Relaxed structures: Cu(111) on ZrO2(210) (polar orthorhombic hafnia structure)

The metal film is strained to fit the substrate, and the learned potential PET-MAD placed it. DFT then relaxed the substrate's upper half and the film's two nearest planes, with the rest of the film rigid.

The substrate's slab alone (64 O and 32 Zr atoms), relaxed in r2SCAN+rVV10:
96
Lattice="0 5.0843 0 -22.8257 0 0 0 0 27.8279" pbc="T T F"
O -12.553 0.905 5.537
O -1.14 0.905 5.537
O -18.388 1.186 5.5
O -6.975 1.186 5.5
Zr -16.84 0.148 6.143
Zr -5.427 0.148 6.143
O -15.247 1.357 6.306
O -3.834 1.357 6.306
Zr -22.603 2.089 6.309
Zr -11.19 2.089 6.309
O -20.995 0.937 6.485
O -9.582 0.937 6.485
O -15.121 3.948 6.546
O -3.708 3.948 6.546
O -20.943 3.463 6.622
O -9.53 3.463 6.622
Zr -19.296 2.297 6.917
Zr -7.883 2.297 6.917
O -17.606 3.498 6.891
O -6.193 3.498 6.891
Zr -13.618 0.109 7.046
Zr -2.205 0.109 7.046
O -12.331 3.475 7.254
O -0.918 3.475 7.254
O -17.158 0.954 7.963
O -11.688 0.999 8.043
O -5.745 0.954 7.963
O -0.275 0.999 8.043
Zr -15.754 2.63 7.973
Zr -4.341 2.63 7.973
Zr -21.24 4.919 8.22
Zr -9.827 4.919 8.22
O -19.659 1.211 8.626
O -8.247 1.211 8.626
O -14.245 1.285 8.72
O -2.832 1.285 8.72
O -19.556 3.771 8.846
O -8.144 3.771 8.846
O -14.178 3.809 9.026
O -2.765 3.809 9.026
Zr -12.496 2.549 9.271
Zr -1.084 2.549 9.271
O -22.022 3.28 9.332
O -10.61 3.28 9.332
Zr -18.053 0.007 9.559
Zr -6.64 0.007 9.559
O -16.92 3.253 9.575
O -5.507 3.253 9.575
O -21.51 0.754 10.287
O -10.098 0.754 10.287
Zr -20.319 2.48 10.34
Zr -8.906 2.48 10.34
Zr -14.397 0.078 10.595
Zr -2.984 0.078 10.595
O -16.315 0.753 10.562
O -4.902 0.753 10.562
O -12.746 1.314 10.899
O -1.333 1.314 10.899
O -18.791 1.206 11.067
O -7.379 1.206 11.067
O -12.689 3.873 11.183
O -1.276 3.873 11.183
O -18.69 3.732 11.284
O -7.277 3.732 11.284
Zr -17.088 2.395 11.679
Zr -5.676 2.395 11.679
O -15.237 3.588 11.843
O -3.824 3.588 11.843
O -21.192 3.515 11.924
O -9.779 3.515 11.924
Zr -22.594 0.106 11.955
Zr -11.181 0.106 11.955
O -14.615 0.995 12.627
O -3.202 0.995 12.627
Zr -13.322 2.693 12.857
Zr -1.909 2.693 12.857
O -20.745 0.975 12.969
O -9.332 0.975 12.969
Zr -19.041 4.842 12.971
Zr -7.628 4.842 12.971
O -17.407 0.941 13.276
O -5.994 0.941 13.276
O -11.82 1.435 13.368
O -0.407 1.435 13.368
O -17.341 3.501 13.414
O -5.928 3.501 13.414
O -11.677 3.927 13.601
O -0.264 3.927 13.601
Zr -15.742 4.671 13.564
Zr -4.329 4.671 13.564
Zr -21.502 2.708 13.743
Zr -10.09 2.708 13.743
O -14.373 3.502 14.357
O -2.96 3.502 14.357
O -19.962 3.749 14.394
O -8.55 3.749 14.394

The strained film alone (80 Cu atoms), relaxed in r2SCAN+rVV10:
80
Lattice="0 5.0843 0 -22.8257 0 0 0 0 27.8279" pbc="T T F"
Cu -20.829 0.587 16.771
Cu -16.264 0.587 16.771
Cu -11.698 0.587 16.771
Cu -7.133 0.587 16.771
Cu -2.568 0.587 16.771
Cu -18.546 1.858 16.771
Cu -13.981 1.858 16.771
Cu -9.416 1.858 16.771
Cu -4.851 1.858 16.771
Cu -0.286 1.858 16.771
Cu -20.829 3.129 16.771
Cu -16.264 3.129 16.771
Cu -11.698 3.129 16.771
Cu -7.133 3.129 16.771
Cu -2.568 3.129 16.771
Cu -18.546 4.4 16.771
Cu -13.981 4.4 16.771
Cu -9.416 4.4 16.771
Cu -4.851 4.4 16.771
Cu -0.286 4.4 16.771
Cu -19.353 0.587 18.757
Cu -14.787 0.587 18.757
Cu -10.222 0.587 18.757
Cu -5.657 0.587 18.757
Cu -1.092 0.587 18.757
Cu -21.635 1.858 18.757
Cu -17.07 1.858 18.757
Cu -12.505 1.858 18.757
Cu -7.94 1.858 18.757
Cu -3.375 1.858 18.757
Cu -19.353 3.129 18.757
Cu -14.787 3.129 18.757
Cu -10.222 3.129 18.757
Cu -5.657 3.129 18.757
Cu -1.092 3.129 18.757
Cu -21.635 4.4 18.757
Cu -17.07 4.4 18.757
Cu -12.505 4.4 18.757
Cu -7.94 4.4 18.757
Cu -3.375 4.4 18.757
Cu -22.453 0.587 20.751
Cu -17.888 0.587 20.751
Cu -13.323 0.587 20.751
Cu -8.758 0.587 20.751
Cu -4.193 0.587 20.751
Cu -20.171 1.858 20.751
Cu -15.605 1.858 20.751
Cu -11.04 1.858 20.751
Cu -6.475 1.858 20.751
Cu -1.91 1.858 20.751
Cu -22.453 3.129 20.751
Cu -17.888 3.129 20.751
Cu -13.323 3.129 20.751
Cu -8.758 3.129 20.751
Cu -4.193 3.129 20.751
Cu -20.171 4.4 20.751
Cu -15.605 4.4 20.751
Cu -11.04 4.4 20.751
Cu -6.475 4.4 20.751
Cu -1.91 4.4 20.751
Cu -20.931 0.587 22.807
Cu -16.366 0.587 22.807
Cu -11.801 0.587 22.807
Cu -7.236 0.587 22.807
Cu -2.671 0.587 22.807
Cu -18.649 1.858 22.807
Cu -14.084 1.858 22.807
Cu -9.519 1.858 22.807
Cu -4.953 1.858 22.807
Cu -0.388 1.858 22.807
Cu -20.931 3.129 22.807
Cu -16.366 3.129 22.807
Cu -11.801 3.129 22.807
Cu -7.236 3.129 22.807
Cu -2.671 3.129 22.807
Cu -18.649 4.4 22.807
Cu -14.084 4.4 22.807
Cu -9.519 4.4 22.807
Cu -4.953 4.4 22.807
Cu -0.388 4.4 22.807
